Relaxed surfaces of Br19Cs18 (P2/m)

Miller indices refer to the conventional cell with roughly a = 6.0 Å, b = 12.9 Å, c = 40.2 Å, beta = 91.5°. A slab's termination, or an adsorbate's site, needn't be the most stable one. Unless it was free, the lattice is the bulk crystal's, which may come from another functional.

A (11-2) slab (76 Br and 72 Cs atoms), relaxed in r2SCAN+rVV10 with the first 58 atoms held:
148
Lattice="14.1783 0 0 -4.4886 41.1694 0 0 0 26.9312" pbc="T T F"
Br -1.488 32.856 11.562
Cs 5.601 32.872 11.559
Cs 0.455 36.023 11.721
Br 7.543 36.053 11.719
Br 6.159 4.99 11.81
Cs 13.298 4.964 11.832
Br 11.358 0.474 11.86
Br 2.399 39.147 11.891
Cs 9.532 39.184 11.911
Br 1.028 8.125 11.983
Cs 8.078 8.141 11.96
Cs 2.963 11.275 12.144
Br 10.053 11.271 12.144
Br 4.91 14.418 12.312
Cs 11.997 14.419 12.31
Br -0.236 17.565 12.477
Cs 6.854 17.563 12.478
Cs 1.709 20.709 12.645
Br 8.798 20.708 12.645
Br 3.654 23.854 12.812
Cs 10.743 23.853 12.812
Br -1.491 26.997 12.979
Cs 5.599 26.999 12.979
Cs 0.455 30.14 13.146
Br 7.544 30.148 13.144
Br 2.398 33.279 13.314
Cs 9.487 33.295 13.31
Br 10.094 5.497 13.449
Br -2.734 36.439 13.482
Cs 4.315 36.415 13.47
Cs 2.96 5.422 13.567
Cs -0.796 39.565 13.642
Br 4.898 8.547 13.727
Cs 12.027 8.571 13.739
Br 6.248 39.489 13.76
Br -0.234 11.707 13.896
Cs 6.856 11.691 13.899
Cs 1.709 14.846 14.063
Br 8.798 14.838 14.065
Br 3.654 17.989 14.231
Cs 10.743 17.987 14.231
Br -1.49 21.132 14.398
Cs 5.599 21.133 14.398
Cs 0.455 24.277 14.565
Br 7.544 24.278 14.564
Br 2.4 27.421 14.732
Cs 9.489 27.423 14.731
Br -2.747 30.568 14.897
Cs 4.345 30.567 14.899
Cs -0.799 33.711 15.065
Br 6.289 33.715 15.065
Cs 8.264 36.846 15.249
Br 1.135 36.861 15.226
Br 9.473 3.343 15.349
Br -0.235 5.839 15.318
Cs 6.81 5.803 15.298
Br -3.995 39.996 15.399
Cs 3.044 40.022 15.377
Br 12.468 4.334 8.278
Br 7.275 7.121 8.421
Cs 0.243 7.258 8.508
Cs 5.275 4.183 8.619
Br 2.21 10.327 8.61
Cs 1.524 38.393 8.644
Br 8.645 38.416 8.56
Cs 9.295 10.249 8.655
Cs 4.15 13.405 8.825
Br 11.237 13.36 8.775
Br 6.098 16.524 8.945
Cs -1.004 16.506 8.982
Br 0.942 19.645 9.104
Cs 8.029 19.65 9.151
Cs 2.875 22.777 9.311
Br 9.972 22.786 9.271
Br 4.812 25.913 9.434
Cs -2.281 25.913 9.48
Br -0.344 29.035 9.584
Cs 6.743 29.027 9.619
Br 3.286 35.481 9.676
Cs 10.299 35.532 9.676
Cs 1.487 32.131 9.791
Br 8.59 32.153 9.754
Cs 9.448 4.799 9.941
Br 2.311 4.875 10.032
Br 11.911 2.156 10.121
Br -1.49 38.44 10.119
Cs 4.292 7.961 10.233
Cs 5.677 38.491 10.157
Br 11.353 7.836 10.28
Cs -0.804 11.027 10.396
Br 6.285 10.998 10.356
Br 1.123 14.128 10.53
Cs 8.234 14.166 10.541
Cs 3.084 17.3 10.708
Br 10.162 17.262 10.689
Cs -2.061 20.436 10.872
Br 5.012 20.403 10.858
Br -0.136 23.539 11.022
Cs 6.966 23.573 11.039
Cs 1.809 26.7 11.208
Br 8.885 26.671 11.192
Br 3.709 29.805 11.333
Cs 10.808 29.846 11.357
Cs 1.664 8.841 15.578
Br 8.785 8.784 15.557
Br 3.584 12.026 15.675
Cs 10.648 12.004 15.665
Br -1.587 15.149 15.849
Cs 5.492 15.146 15.839
Cs 0.339 18.279 16.005
Br 7.443 18.29 16.016
Br 2.293 21.428 16.183
Cs 9.37 21.42 16.172
Cs 4.223 24.558 16.338
Br 11.325 24.57 16.349
Cs -0.928 27.705 16.503
Br 6.174 27.713 16.512
Cs 8.115 30.849 16.668
Br 1.04 30.857 16.674
Cs 2.959 33.978 16.831
Br 10.054 33.993 16.852
Br 8.919 1.804 17.147
Br 4.036 6.658 17.084
Br 4.843 37.342 17.091
Cs -2.287 37.356 17.138
Br 0.095 40.258 17.127
Cs 11.214 6.609 17.173
Cs 7.309 40.311 17.176
Cs 5.773 9.737 17.302
Br 12.82 9.715 17.317
Cs 0.588 12.824 17.415
Br 7.671 12.803 17.435
Br 2.489 15.918 17.603
Cs 9.596 15.952 17.581
Cs 4.436 19.08 17.739
Br 11.512 19.047 17.765
Cs -0.716 22.215 17.901
Br 6.359 22.179 17.929
Br 1.206 25.314 18.091
Cs 8.31 25.351 18.062
Cs 3.152 28.475 18.224
Br 10.228 28.44 18.257
Cs -2.02 31.605 18.37
Br 5.052 31.562 18.404
Cs 6.964 34.71 18.516
Br -0.12 34.656 18.556
Cs 1.66 37.635 18.671
Br 8.76 37.645 18.767

A (11-1) slab (76 Br and 72 Cs atoms), relaxed in r2SCAN+rVV10 with the first 58 atoms held:
148
Lattice="14.1783 0 0 -1.9799 40.2422 0 0 0 26.6918" pbc="T T F"
Cs 13.25 10.138 11.328
Br 6.161 10.155 11.326
Br 1.018 19.242 11.264
Cs 8.108 19.243 11.264
Br 9.378 39.909 11.429
Cs 2.963 22.339 11.841
Br 10.053 22.339 11.841
Br 4.906 31.427 11.777
Cs 11.995 31.443 11.775
Br 1.016 13.241 11.904
Cs 8.108 13.243 11.905
Cs 13.298 4.122 11.988
Br 6.159 4.151 11.97
Cs 6.824 34.515 12.341
Br 4.909 25.434 12.418
Cs 11.997 25.436 12.417
Br -0.226 34.538 12.357
Cs 8.078 7.255 12.53
Cs 2.963 16.338 12.481
Br 10.053 16.338 12.481
Br 1.028 7.236 12.551
Cs 1.712 37.616 12.924
Br -0.238 28.532 12.993
Cs 6.854 28.531 12.994
Br 8.757 37.525 13.031
Cs 2.963 10.338 13.122
Br 10.053 10.335 13.121
Br 4.908 19.434 13.058
Cs 11.997 19.435 13.058
Br -0.236 22.531 13.634
Cs 6.853 22.53 13.634
Cs 1.709 31.626 13.57
Br 8.798 31.63 13.57
Br 10.094 4.439 13.66
Br 4.91 13.433 13.699
Cs 11.997 13.434 13.698
Cs 2.96 4.349 13.768
Br 3.644 34.728 14.141
Cs 1.709 25.627 14.211
Br 8.798 25.627 14.211
Cs 10.773 34.71 14.162
Br 4.898 7.427 14.335
Br -0.236 16.531 14.274
Cs 6.854 16.529 14.275
Cs 12.027 7.449 14.35
Br -1.487 37.813 14.722
Cs 5.552 37.842 14.704
Br 3.656 28.724 14.788
Cs 10.743 28.722 14.787
Br -0.234 10.538 14.915
Cs 6.856 10.521 14.917
Cs 1.709 19.626 14.851
Br 8.798 19.625 14.851
Br 9.473 2.056 15.263
Br 3.654 22.722 15.428
Cs 10.743 22.721 15.428
Br -1.488 31.81 15.365
Cs 5.601 31.826 15.364
Br 11.405 31.03 8.24
Br 12.432 3.862 8.315
Br 7.545 12.824 8.322
Br 2.409 21.94 8.279
Cs 9.518 21.97 8.344
Cs 4.346 31.079 8.309
Cs 0.471 12.887 8.392
Cs 5.273 3.538 8.738
Br 7.177 6.554 8.828
Cs 4.149 24.846 8.843
Br 11.258 24.89 8.824
Cs -1.004 33.963 8.775
Br 6.13 34.016 8.762
Cs 9.301 15.716 8.897
Br 2.23 15.786 8.882
Cs 0.214 6.723 8.956
Cs 8.983 9.795 9.281
Br 2.032 9.892 9.327
Cs 3.934 18.957 9.294
Br 11.086 18.964 9.281
Cs -1.221 28.068 9.263
Br 5.923 28.083 9.261
Br 0.708 37.043 9.406
Cs 7.764 37.122 9.485
Cs 8.319 31.244 9.844
Br 11.908 1.554 9.89
Br 11.488 13.039 9.947
Cs 4.447 13.062 9.943
Cs -0.694 22.158 9.885
Br 6.348 22.155 9.894
Br 1.184 31.223 9.855
Br 2.286 4.197 10.175
Cs 9.431 4.199 10.162
Cs 3.008 34.554 10.519
Br 6.218 16.272 10.628
Br 1.072 25.374 10.583
Cs 8.172 25.426 10.597
Br 10.084 34.514 10.552
Br 11.323 7.204 10.689
Cs 4.246 7.253 10.733
Cs 13.313 16.317 10.654
Cs 2.946 28.349 11.332
Br 10.045 28.357 11.302
Br 4.863 37.498 11.297
Cs 11.995 37.477 11.294
Br -0.191 4.466 15.395
Cs 6.855 4.487 15.398
Cs 1.726 13.616 15.36
Br 8.806 13.607 15.39
Cs 5.537 25.647 16.038
Cs 0.426 34.711 15.959
Br 7.528 34.761 16.003
Br 8.767 7.451 16.14
Cs 10.679 16.538 16.095
Br 3.601 16.59 16.109
Br 12.633 25.693 16.064
Cs 1.664 7.41 16.173
Br 2.387 37.768 16.517
Cs 9.42 37.766 16.529
Cs 0.226 28.903 16.748
Br 7.362 28.925 16.744
Br 8.922 0.169 16.802
Br 3.489 10.742 16.837
Cs 10.532 10.72 16.847
Cs 5.366 19.806 16.807
Br 12.502 19.81 16.798
Cs 11.087 4.842 17.207
Br 3.964 4.922 17.286
Cs 5.894 13.896 17.428
Br 12.927 13.882 17.431
Cs 0.739 23.007 17.398
Br 7.764 23 17.411
Br 2.64 32.072 17.365
Cs 9.868 32.169 17.411
Cs 4.459 35.242 17.736
Cs 0.524 17.119 17.848
Br 2.442 26.179 17.81
Cs 9.55 26.248 17.794
Br 12.721 7.949 17.93
Cs 5.676 8.002 17.917
Br 7.593 17.074 17.867
Br 11.673 35.411 17.864
Cs -0.601 38.426 17.954
Cs 9.333 19.995 18.348
Cs 4.201 29.078 18.3
Cs 0.327 10.885 18.383
Br 2.264 20.024 18.412
Br 11.306 29.141 18.369
Br 6.418 38.103 18.377
Br 7.446 10.935 18.452

A (12-4) slab (114 Br and 108 Cs atoms), relaxed in r2SCAN+rVV10 with the first 81 atoms held:
222
Lattice="17.5422 0 0 2.1762 43.3104 0 0 0 28.4058" pbc="T T F"
Br 10.676 3.949 12.049
Cs 11.329 26.812 12.039
Cs 3.013 17.055 12.135
Br 9.782 39.263 12.1
Cs 12.24 7.297 12.232
Br 12.9 30.161 12.23
Br 4.585 20.4 12.327
Br 5.564 0.961 12.41
Br 13.814 10.642 12.426
Cs 14.496 33.498 12.45
Cs 6.157 23.746 12.52
Cs 15.384 13.987 12.617
Br 16.049 36.843 12.617
Cs 7.092 4.252 12.727
Br 7.731 27.093 12.713
Br 16.956 17.333 12.809
Br 8.642 7.584 12.903
Cs 9.303 30.444 12.903
Cs 18.528 20.678 13.001
Cs 10.212 10.924 13.096
Br 10.871 33.824 13.082
Cs 1.863 1.126 13.17
Br 2.557 24.023 13.193
Br 11.785 14.268 13.29
Cs 12.478 37.165 13.313
Br 3.471 4.467 13.401
Cs 4.129 27.367 13.387
Cs 13.356 17.612 13.482
Cs 5.039 7.847 13.58
Br 5.7 30.707 13.58
Br 14.928 20.958 13.674
Br 6.611 11.198 13.77
Cs 7.25 34.039 13.756
Br 15.835 1.448 13.865
Cs 16.5 24.304 13.866
Cs 17.388 4.793 14.033
Cs 8.185 14.545 13.963
Br 18.071 27.649 14.057
Br 8.778 37.33 14.073
Br 9.757 17.891 14.156
Br 1.442 8.13 14.253
Cs 11.329 21.236 14.348
Cs 2.102 30.994 14.251
Cs 3.013 11.479 14.444
Br 3.666 34.342 14.434
Br 6.736 42.339 14.383
Cs 12.235 1.734 14.541
Br 12.901 24.582 14.54
Br 4.585 14.825 14.636
Cs 5.207 37.697 14.598
Br 13.803 5.059 14.728
Cs 14.472 27.927 14.732
Cs 6.157 18.17 14.829
Cs 15.386 8.406 14.93
Br 16.046 31.266 14.929
Br 7.729 21.516 15.021
Br 16.956 11.753 15.119
Cs 17.618 34.632 15.11
Br 8.64 2.007 15.215
Cs 9.301 24.862 15.213
Cs 0.985 15.102 15.31
Br 19.189 37.957 15.308
Cs 10.211 5.332 15.413
Br 10.873 28.211 15.404
Br 2.557 18.448 15.502
Br 11.783 8.698 15.594
Cs 12.443 31.558 15.594
Cs 4.129 21.794 15.695
Cs 13.357 12.037 15.791
Br 14.025 34.905 15.795
Cs 5.08 2.267 15.925
Br 5.702 25.139 15.888
Br 14.928 15.382 15.983
Cs 15.594 38.23 15.982
Br 6.621 5.622 16.089
Cs 7.274 28.485 16.08
Br 5.727 40.936 16.141
Cs 16.5 18.728 16.175
Cs 8.185 8.97 16.272
Br 8.845 31.834 16.271
Br 18.072 22.073 16.368
Br 16.929 28.441 8.223
Cs 16.306 5.661 8.253
Br 8.657 18.687 8.314
Br 11.457 42.6 8.322
Br 17.803 8.756 8.372
Cs 18.31 31.617 8.394
Cs 10.11 21.828 8.49
Cs 1.783 12.078 8.58
Br 1.911 34.992 8.596
Cs 10.964 2.341 8.658
Br 3.352 15.313 8.735
Br 11.668 25.123 8.671
Cs 13.468 28.328 8.749
Br 12.82 5.584 8.754
Cs 5.187 18.589 8.841
Cs 14.283 9.268 9.096
Br 14.831 32.048 9.096
Br 6.62 22.298 9.184
Cs 7.963 42.735 9.181
Br 15.841 12.509 9.255
Cs 15.988 35.41 9.263
Br 7.513 2.807 9.417
Cs 8.209 25.613 9.367
Cs 17.458 15.904 9.463
Cs 9.151 6.143 9.572
Br 1.518 19.2 9.648
Br 9.791 28.957 9.571
Br 10.744 9.43 9.721
Cs 11.318 32.299 9.738
Br 2.296 0.003 9.842
Cs 3.08 22.577 9.825
Cs 3.972 3.222 10.02
Cs 12.26 12.951 9.959
Br 12.543 35.698 10.038
Br 4.636 25.989 10.081
Br 5.582 6.499 10.214
Br 13.881 16.223 10.155
Cs 6.213 29.315 10.22
Cs 15.482 19.589 10.313
Br 10.678 40.717 10.295
Cs 7.165 9.874 10.443
Br 7.709 32.652 10.443
Cs 16.336 0.111 10.542
Cs 18.517 26.342 10.478
Br 0.281 3.51 10.572
Br 8.722 13.131 10.622
Cs 10.196 16.624 10.612
Br 17.031 22.888 10.558
Cs 9.01 36.025 10.592
Cs 2.063 6.974 10.882
Br 2.665 29.759 10.899
Cs 4.119 33.175 10.883
Br 3.577 10.213 11.037
Br 11.915 19.97 11.005
Br 12.82 0.563 11.057
Cs 13.468 23.335 11.104
Cs 5.158 13.601 11.238
Br 5.569 36.386 11.424
Cs 14.248 3.763 11.501
Br 15.848 7.027 11.548
Br 14.936 26.558 11.521
Cs 16.474 29.85 11.507
Br 6.627 16.811 11.597
Cs 8.167 20.115 11.61
Cs 17.419 10.392 11.777
Br 18.021 33.184 11.836
Cs 1.991 36.502 11.817
Cs 9.131 0.548 11.867
Br 1.425 13.67 11.949
Br 9.76 23.449 11.914
Cs 10.468 35.186 16.406
Br 9.779 12.346 16.475
Cs 2.098 25.427 16.482
Br 1.559 2.499 16.55
Cs 11.32 15.666 16.61
Br 11.992 38.565 16.57
Cs 3.124 5.979 16.791
Br 4.594 9.211 16.839
Br 3.684 28.77 16.815
Cs 5.249 32.071 16.764
Br 12.897 19.022 16.895
Cs 14.471 22.311 16.862
Cs 15.392 2.722 17.127
Cs 6.058 12.454 17.156
Br 6.724 35.346 17.212
Br 15.937 25.579 17.32
Br 7.617 15.81 17.394
Cs 17.46 28.868 17.398
Cs 8.255 38.579 17.366
Br 16.967 5.868 17.504
Cs 9.129 19.087 17.502
Cs 3.113 35.719 17.701
Cs 1.047 9.427 17.81
Br 2.486 12.874 17.806
Cs 12.36 26.012 17.826
Br 1.642 32.294 17.817
Br 11.986 3.113 17.851
Cs 4.034 16.187 17.945
Br 10.861 22.58 17.91
Cs 13.349 6.491 18.076
Br 13.916 29.316 18.148
Br 4.73 38.982 18.138
Br 5.605 19.562 18.237
Cs 15.529 32.644 18.209
Br 14.92 9.769 18.265
Cs 7.201 22.873 18.306
Br 0.631 0.828 18.427
Cs 16.489 13.12 18.43
Cs 8.463 3.566 18.503
Br 17.148 36.006 18.486
Br 8.785 26.312 18.632
Cs 18.732 39.465 18.556
Br 17.997 16.588 18.712
Cs 10.327 29.691 18.731
Br 9.787 6.83 18.777
Cs 2.028 19.901 18.824
Cs 11.323 10.174 18.931
Br 11.976 33.027 18.989
Br 3.661 23.269 19.073
Cs 13.601 36.335 19.091
Br 4.961 3.713 19.199
Br 12.917 13.511 19.161
Cs 5.22 26.55 19.198
Br 15.228 39.671 19.236
Cs 14.45 16.789 19.299
Cs 6.123 7.467 19.57
Br 6.713 30.333 19.598
Cs 8.579 33.646 19.65
Cs 11.907 40.143 19.575
Br 7.877 10.693 19.678
Br 15.915 20.53 19.678
Cs 17.765 23.772 19.714
Cs 9.431 13.979 19.819
Br 10.162 36.99 19.879
Cs 1.592 4.092 20.029
Br 1.711 27.033 19.963
Br 2.649 7.304 20.109
Br 10.937 17.276 20.05
Cs 12.422 20.394 20.139
Cs 3.216 30.156 20.06
Br 19.332 42.76 20.209

A (10-1) slab (76 Br and 72 Cs atoms), relaxed in r2SCAN+rVV10 with the first 56 atoms held:
148
Lattice="12.863 0 0 0 40.2909 0 0 0 29.1469" pbc="T T F"
Br 0 27.817 12.211
Br 4.285 27.813 12.211
Br 8.578 27.813 12.211
Br 0 39.4 12.463
Cs 2.144 24.816 12.564
Cs 6.431 24.815 12.564
Cs 10.719 24.816 12.564
Br 0 21.818 12.916
Br 4.288 21.818 12.916
Br 8.575 21.818 12.916
Cs 2.144 18.822 13.269
Cs 6.431 18.822 13.269
Cs 10.719 18.822 13.269
Br 0 15.824 13.621
Br 4.287 15.826 13.621
Br 8.576 15.826 13.621
Cs 2.143 12.828 13.974
Cs 6.431 12.831 13.973
Cs 10.72 12.828 13.974
Br 4.29 37.144 14.113
Br 8.573 37.144 14.113
Br 0 37.05 14.227
Br 0 9.828 14.326
Br 4.29 9.84 14.325
Br 8.573 9.84 14.325
Cs 2.176 34.138 14.47
Cs 10.687 34.138 14.47
Cs 6.431 34.168 14.464
Cs 2.176 6.849 14.677
Cs 6.431 6.819 14.682
Cs 10.687 6.849 14.677
Br 4.29 31.148 14.821
Br 8.573 31.148 14.821
Br 0 31.16 14.821
Br 0 3.938 14.92
Br 4.29 3.844 15.034
Br 8.573 3.844 15.034
Cs 2.143 28.159 15.173
Cs 6.431 28.156 15.173
Cs 10.72 28.159 15.173
Br 0 25.163 15.526
Br 4.287 25.162 15.526
Br 8.576 25.162 15.526
Cs 2.144 22.166 15.878
Cs 6.431 22.166 15.878
Cs 10.719 22.166 15.878
Br 0 19.169 16.23
Br 4.288 19.169 16.23
Br 8.575 19.169 16.23
Cs 2.144 16.172 16.583
Cs 6.431 16.172 16.583
Cs 10.719 16.172 16.583
Br 0 1.588 16.684
Br 0 13.171 16.936
Br 4.285 13.175 16.936
Br 8.578 13.175 16.936
Br 0 36.02 8.341
Br 4.306 36.041 8.35
Br 8.557 36.041 8.35
Cs 2.152 33.261 8.477
Cs 6.431 33.254 8.475
Cs 10.711 33.261 8.477
Br 0 30.298 8.878
Br 4.286 30.284 8.871
Br 8.577 30.284 8.871
Cs 2.143 27.386 9.249
Cs 6.431 27.383 9.248
Cs 10.72 27.386 9.249
Br 0 24.413 9.605
Br 4.287 24.412 9.604
Br 8.576 24.412 9.604
Cs 2.144 21.455 9.975
Cs 6.431 21.455 9.975
Cs 10.719 21.455 9.975
Br 0 18.46 10.301
Br 4.288 18.46 10.301
Br 8.575 18.46 10.301
Cs 2.143 15.497 10.679
Cs 6.431 15.497 10.679
Cs 10.72 15.497 10.679
Br 0 0.943 10.852
Br 0 12.483 10.992
Br 4.284 12.489 10.992
Br 8.579 12.489 10.992
Cs 2.163 36.608 10.965
Cs 6.431 36.579 11.031
Cs 10.7 36.608 10.965
Cs 2.143 9.568 11.4
Cs 6.431 9.577 11.392
Cs 10.72 9.568 11.4
Br 4.295 6.523 11.648
Br 8.568 6.523 11.648
Br 0 33.718 11.615
Br 4.291 33.675 11.582
Br 8.572 33.675 11.582
Br 0 6.432 11.745
Cs 6.431 30.745 11.802
Cs 2.141 30.754 11.802
Cs 10.722 30.754 11.802
Cs 2.212 3.72 12.152
Cs 10.651 3.72 12.152
Cs 6.431 3.802 12.275
Cs 6.431 37.186 16.872
Cs 2.212 37.268 16.995
Cs 10.651 37.268 16.995
Cs 2.141 10.233 17.345
Cs 6.431 10.243 17.345
Cs 10.722 10.233 17.345
Br 0 34.556 17.402
Br 0 7.269 17.532
Br 4.295 34.465 17.499
Br 8.568 34.465 17.499
Br 4.291 7.313 17.565
Br 8.572 7.313 17.565
Cs 2.143 31.42 17.746
Cs 10.72 31.42 17.746
Cs 6.431 31.41 17.755
Cs 6.431 4.409 18.116
Cs 2.163 4.38 18.182
Cs 10.7 4.38 18.182
Br 0 28.505 18.155
Br 4.284 28.499 18.155
Br 8.579 28.499 18.155
Br 0 40.045 18.295
Cs 2.143 25.491 18.468
Cs 6.431 25.491 18.468
Cs 10.72 25.491 18.468
Br 0 22.528 18.846
Br 4.288 22.528 18.846
Br 8.575 22.528 18.846
Cs 2.144 19.533 19.172
Cs 6.431 19.533 19.172
Cs 10.719 19.533 19.172
Br 0 16.575 19.542
Br 4.287 16.575 19.543
Br 8.576 16.575 19.543
Cs 2.143 13.601 19.898
Cs 6.431 13.604 19.899
Cs 10.72 13.601 19.898
Br 0 10.69 20.269
Br 4.286 10.704 20.276
Br 8.577 10.704 20.276
Cs 2.152 7.726 20.67
Cs 6.431 7.734 20.672
Cs 10.711 7.726 20.67
Br 4.306 4.947 20.797
Br 8.557 4.947 20.797
Br 0 4.968 20.806

A (110) slab (76 Br and 72 Cs atoms), relaxed in r2SCAN+rVV10 with the first 53 atoms held:
148
Lattice="14.1783 0 0 0.5288 40.0312 0 0 0 27.0252" pbc="T T F"
Cs 6.854 15.169 11.624
Br 13.942 15.171 11.624
Cs 6.853 21.202 11.796
Br 13.942 21.203 11.796
Br 9.378 38.72 11.946
Cs 6.854 27.234 11.968
Br 13.94 27.236 11.967
Cs 6.824 33.253 12.125
Br 13.953 33.273 12.144
Cs 1.708 6.081 12.268
Br 8.799 6.052 12.263
Cs 1.709 12.132 12.439
Br 8.798 12.123 12.439
Cs 1.709 18.161 12.611
Br 8.798 18.16 12.611
Cs 1.709 24.194 12.783
Br 8.798 24.193 12.783
Cs 1.709 30.225 12.955
Br 8.798 30.228 12.956
Cs 10.79 3.029 13.099
Br 3.65 3.06 13.085
Cs 1.712 36.246 13.119
Br 8.757 36.143 13.214
Br 3.652 9.095 13.254
Cs 10.741 9.079 13.253
Br 3.654 15.12 13.427
Cs 10.743 15.118 13.426
Br 3.654 21.152 13.599
Cs 10.743 21.151 13.598
Br 3.656 27.185 13.771
Cs 10.743 27.183 13.77
Br 3.644 33.222 13.937
Cs 10.773 33.2 13.956
Br 12.698 6.039 14.075
Cs 5.57 6.06 14.057
Cs 5.599 12.077 14.242
Br 12.686 12.076 14.241
Cs 5.599 18.11 14.414
Br 12.688 18.109 14.414
Cs 5.599 24.143 14.586
Br 12.688 24.141 14.586
Br 7.586 3.118 14.799
Cs 5.601 30.182 14.759
Br 12.69 30.165 14.758
Cs 0.451 3.014 14.893
Cs 5.552 36.232 14.913
Br 12.692 36.201 14.928
Cs 0.455 9.036 15.058
Br 7.544 9.032 15.057
Cs 0.455 15.067 15.229
Br 7.544 15.067 15.229
Cs 0.455 21.099 15.401
Br 7.544 21.1 15.401
Br 6.284 21.31 8.209
Cs 13.398 21.289 8.286
Br 6.252 27.349 8.386
Cs 13.361 27.335 8.455
Br 6.261 33.412 8.555
Cs 13.324 33.389 8.614
Br 1.097 6.165 8.678
Cs 8.146 6.251 8.754
Br 1.124 12.258 8.848
Cs 8.239 12.253 8.921
Br 0.977 18.435 8.98
Cs 8.053 18.488 8.998
Br 0.81 24.317 9.067
Cs 7.824 24.324 9.052
Br 0.779 30.332 9.239
Cs 7.796 30.34 9.217
Br 9.783 3.303 9.369
Cs 2.65 9.196 9.52
Br 9.822 9.212 9.534
Cs 2.539 3.231 9.622
Cs 2.679 15.28 9.637
Br 9.84 15.287 9.633
Br 0.764 36.2 9.618
Cs 7.737 36.294 9.647
Cs 3.197 21.234 9.854
Br 10.239 21.253 9.859
Cs 3.182 27.288 9.998
Br 10.225 27.303 10.015
Cs 3.148 33.385 10.17
Br 5.025 6.102 10.315
Cs 12.199 6.131 10.345
Br 10.185 33.4 10.258
Br 5.088 12.171 10.447
Cs 12.226 12.172 10.456
Br 9.365 0.739 10.646
Cs 12.068 18.037 10.791
Br 4.971 18.083 10.763
Br 4.877 24.246 11.078
Cs 11.96 24.231 11.117
Br 4.857 30.278 11.249
Cs 11.946 30.289 11.281
Br 13.842 3.086 11.427
Cs 6.761 3.066 11.472
Br 13.892 9.141 11.535
Br 4.85 36.314 11.514
Cs 11.994 36.344 11.486
Cs 6.797 9.123 11.599
Cs 0.517 27.128 15.441
Br 7.596 27.123 15.48
Cs 0.526 33.138 15.59
Cs 9.589 6.055 15.733
Br 7.59 33.151 15.664
Br 2.467 6.026 15.765
Cs 9.526 12.038 15.909
Br 2.437 12.032 15.952
Cs 9.419 18.222 16.235
Br 6.685 0.149 16.294
Br 2.34 18.197 16.264
Br 2.218 24.098 16.583
Cs 9.263 24.07 16.575
Cs 4.359 3.128 16.681
Br 11.456 3.2 16.729
Cs 9.279 30.03 16.715
Br 2.249 30.099 16.736
Cs 9.521 35.835 16.784
Br 2.516 35.85 16.77
Cs 4.137 8.999 17.035
Br 11.272 9.061 17.02
Cs 4.112 15.025 17.178
Br 11.244 15.038 17.163
Cs 4.635 20.971 17.397
Br 11.643 21.01 17.387
Cs 4.633 27.044 17.508
Br 11.673 27.124 17.51
Cs 4.618 33.002 17.667
Br 6.871 38.1 17.703
Br 6.642 5.821 17.846
Br 11.95 33.393 17.862
Cs 13.884 5.702 17.951
Br 6.502 11.935 17.967
Cs 13.673 11.907 17.984
Br 6.338 17.832 18.048
Cs 13.433 17.779 18.03
Cs 8.416 2.665 18.124
Cs 13.241 24.042 18.107
Br 1.359 2.545 18.207
Br 6.19 24.006 18.172
Cs 13.761 36.645 18.166
Br 6.243 30.029 18.342
Cs 13.284 30.163 18.283
Br 1.071 8.873 18.64
Cs 8.145 8.889 18.567
Cs 8.089 14.96 18.737
Br 1.019 14.959 18.812
Br 6.633 35.793 18.958
